Relaxed surfaces of Ti3Ge (I4/mmm)

Miller indices refer to the conventional cell with roughly a = 3.8 Å, c = 8.7 Å. A slab's termination, or an adsorbate's site, needn't be the most stable one. Unless it was free, the lattice is the bulk crystal's, which may come from another functional.

A (001) slab (6 Ge and 18 Ti atoms), relaxed in r2SCAN with the first 8 atoms held:
24
Lattice="3.8806 0 0 0 7.7523 0 0 0 25.4502" pbc="T T F"
Ti 1.94 0 11.65
Ti 1.94 3.876 11.65
Ti 0 1.927 11.651
Ti 0 5.803 11.651
Ge 1.94 1.931 13.8
Ti 0 3.869 13.8
Ge 1.94 5.807 13.8
Ti 0 7.745 13.8
Ti 0 1.965 7.526
Ti 1.94 3.855 7.461
Ti 0 5.841 7.526
Ti 1.94 7.731 7.461
Ge 0 0.003 9.527
Ti 1.94 1.941 9.513
Ge 0 3.879 9.527
Ti 1.94 5.817 9.513
Ti 0 1.931 15.955
Ti 1.94 3.864 15.967
Ti 0 5.807 15.955
Ti 1.94 7.74 15.967
Ge 0 3.862 17.952
Ge 0 7.738 17.952
Ti 1.94 1.919 18.114
Ti 1.94 5.795 18.114

A (112) slab (10 Ge and 30 Ti atoms), relaxed in r2SCAN:
40
Lattice="7.4843 0 0 -0.5464 7.4728 0 0 0 23.9584" pbc="T T F"
Ge 0.94 0.971 7.298
Ge 4.409 4.708 7.298
Ti 3.712 1.96 7.438
Ti 6.504 2.93 7.446
Ti -0.304 5.696 7.438
Ti 2.489 6.667 7.446
Ti 5.74 0.113 7.469
Ti 1.724 3.849 7.469
Ti 2.013 2.144 9.619
Ti 5.482 5.881 9.619
Ge 4.009 0.271 9.682
Ti 6.746 1.212 9.701
Ti 4.749 3.057 9.682
Ge -0.006 4.007 9.682
Ti 2.73 4.949 9.701
Ti 0.733 6.793 9.682
Ti 2.261 0.442 11.968
Ti 5.013 1.375 11.979
Ti 0.28 2.308 11.991
Ge 3.005 3.243 11.979
Ti 5.73 4.178 11.968
Ti 0.997 5.111 11.979
Ti 3.749 6.044 11.991
Ge 6.474 6.98 11.979
Ti 0.528 0.606 14.339
Ti 3.279 1.538 14.257
Ge 6.016 2.48 14.276
Ti 1.261 3.43 14.276
Ti 3.997 4.342 14.339
Ti 6.748 5.274 14.257
Ge 2 6.216 14.276
Ti 4.73 7.166 14.276
Ti 6.313 0.79 16.52
Ti 4.285 2.637 16.489
Ti 6.99 3.556 16.512
Ti 2.298 4.527 16.52
Ti 0.27 6.373 16.489
Ti 2.975 7.293 16.512
Ge 1.6 1.779 16.66
Ge 5.069 5.515 16.66

A (100) slab (12 Ge and 36 Ti atoms), relaxed in r2SCAN:
48
Lattice="7.7523 0 0 3.8689 8.5995 0 0 0 24.4016" pbc="T T F"
Ti 0 0 7.343
Ti 3.876 0 7.343
Ti 1.929 2.305 7.378
Ti 5.805 2.305 7.378
Ge 3.873 4.3 7.393
Ge 7.749 4.3 7.393
Ti 5.816 6.295 7.378
Ti 9.692 6.295 7.378
Ge 1.938 0 9.199
Ge 5.814 0 9.199
Ti 3.862 2.123 9.284
Ti 7.738 2.123 9.284
Ti 1.934 4.3 9.326
Ti 5.811 4.3 9.326
Ti 3.883 6.476 9.284
Ti 7.76 6.476 9.284
Ti 0 0 11.204
Ti 3.876 0 11.204
Ti 1.944 2.145 11.236
Ti 5.82 2.145 11.236
Ge 3.873 4.3 11.241
Ge 7.749 4.3 11.241
Ti 5.801 6.454 11.236
Ti 9.677 6.454 11.236
Ge 1.938 0 13.16
Ge 5.814 0 13.16
Ti 3.866 2.154 13.166
Ti 7.743 2.154 13.166
Ti 1.934 4.3 13.198
Ti 5.811 4.3 13.198
Ti 3.879 6.445 13.166
Ti 7.755 6.445 13.166
Ti 0 0 15.075
Ti 3.876 0 15.075
Ti 1.949 2.177 15.117
Ti 5.825 2.177 15.117
Ti 5.796 6.423 15.117
Ti 9.672 6.423 15.117
Ge 3.873 4.3 15.203
Ge 7.749 4.3 15.203
Ge 1.938 0 17.008
Ge 5.814 0 17.008
Ti 3.882 1.995 17.024
Ti 7.758 1.995 17.024
Ti 3.863 6.605 17.024
Ti 7.74 6.605 17.024
Ti 1.934 4.3 17.059
Ti 5.811 4.3 17.059

A (114) slab (14 Ge and 42 Ti atoms), relaxed in r2SCAN with the first 24 atoms held:
56
Lattice="7.4843 0 0 3.4779 10.2119 0 0 0 25.7038" pbc="T T F"
Ti 4.283 0.218 10.735
Ti 3.288 2.766 10.741
Ti 2.279 5.324 10.735
Ti 8.769 7.872 10.741
Ge 1.548 0.611 11.584
Ti 8.031 3.164 11.584
Ge 7.029 5.717 11.584
Ti 6.027 8.27 11.584
Ti 6.298 1.004 12.433
Ti 5.289 3.563 12.427
Ti 4.294 6.11 12.433
Ti 3.285 8.669 12.427
Ti 3.556 1.403 13.277
Ge 2.554 3.956 13.277
Ti 9.037 6.509 13.277
Ge 8.035 9.061 13.277
Ti 0.814 1.801 14.12
Ti 7.304 4.348 14.126
Ti 6.295 6.907 14.12
Ti 5.3 9.454 14.126
Ge 5.563 2.194 14.969
Ti 4.562 4.747 14.969
Ge 3.56 7.3 14.969
Ti 10.043 9.853 14.969
Ti 5.553 3.575 7.538
Ti 3.549 8.681 7.538
Ti 6.715 1.132 7.574
Ti 4.711 6.238 7.574
Ti 4.044 1.577 8.226
Ge 2.896 4.084 8.169
Ti 9.525 6.683 8.226
Ge 8.377 9.19 8.169
Ti 1.265 1.978 9.124
Ti 7.718 4.5 9.071
Ti 6.746 7.084 9.124
Ti 5.715 9.606 9.071
Ge 6.009 2.352 9.927
Ti 5.038 4.915 9.902
Ge 4.006 7.458 9.927
Ti 10.519 10.021 9.902
Ti 3.829 0.021 15.782
Ti 2.849 2.551 15.797
Ti 1.826 5.127 15.782
Ti 8.33 7.657 15.797
Ge 1.096 0.434 16.601
Ge 6.577 5.54 16.601
Ti 7.629 3.008 16.775
Ti 5.626 8.114 16.775
Ti 5.829 0.879 17.394
Ti 4.863 3.406 17.394
Ti 3.825 5.985 17.394
Ti 10.344 8.512 17.394
Ti 3.018 1.162 18.217
Ge 2.346 3.869 18.235
Ti 8.5 6.268 18.217
Ge 7.827 8.975 18.235
